Hexagonal Be3Y2As4 from first principles

This crystal was derived from Be3La2P4 (P-6m2; itself a randomly generated crystal) by replacing P by As, then replacing La by Y.

Method
PBEsol: plane-wave DFT (VASP), gave the structure
MACE-MPA-0: machine-learned potential, relaxed for itself
rSCAN: meta-GGA DFT (VASP), relaxed for itself
PBE: plane-wave DFT (Quantum ESPRESSO), relaxed for itself

Computing times, on virtual CPUs of a shared server
Method | k-points | One run
PBEsol (VASP) | 5×5×7 | not given
PBE (Quantum ESPRESSO) | 5×5×7 | 1.7 min on 2 CPUs
rSCAN (VASP) | 5×5×7 | not given
MACE-MPA-0 | n/a | under 1 s on 1 CPU
One run is the wall time to compute the 9-atom cell from scratch, at fixed geometry with those k-points, plus any analysis of its bands, orbitals and charges, which differs between methods.

The density of states is a broadened average over interpolated bands, and can be 20% or more from the value at the Fermi level itself. The orbitals' densities at the program's own Fermi level add up to more than the PBEsol density of states. Two such values in three are over 10% too low, and some by half.

Structure
The crystal is hexagonal (P-6m2). Its primitive cell in POSCAR format:
Be3Y2As4
1.0
0 3.7765 -6.5411
0 3.7765 6.5411
3.8648 0 0
Be As Y
3 4 2
Direct
0.1611 0.3223 0
0.6777 0.8389 0
0.1611 0.8389 0
0 0 0
0.9986 0.4993 0
0.5007 0.4993 0
0.5007 0.0014 0
0.6667 0.3333 0.5
0.3333 0.6667 0.5

Properties
Formation energy (eV/atom): PBEsol gives −0.508, MACE-MPA-0 gives −0.547, rSCAN gives −0.691, PBE gives −0.533
Volume per atom (Å³): PBEsol gives 21.22, MACE-MPA-0 gives 22.03, rSCAN gives 21.79, PBE gives 21.95
Bulk modulus (GPa): PBEsol gives 68, MACE-MPA-0 gives 61
Density of states within 0.4 eV of E_F (states/eV per atom): PBEsol gives 0.20, rSCAN gives 0.19, PBE gives 0.20
Shear modulus (GPa): PBEsol gives 32, MACE-MPA-0 gives 33

It has no band gap in PBEsol, and the states at the Fermi level are mainly As p, Y d and Be p.

Stability
At 0 K, PBEsol finds no imaginary vibration at the zone centre.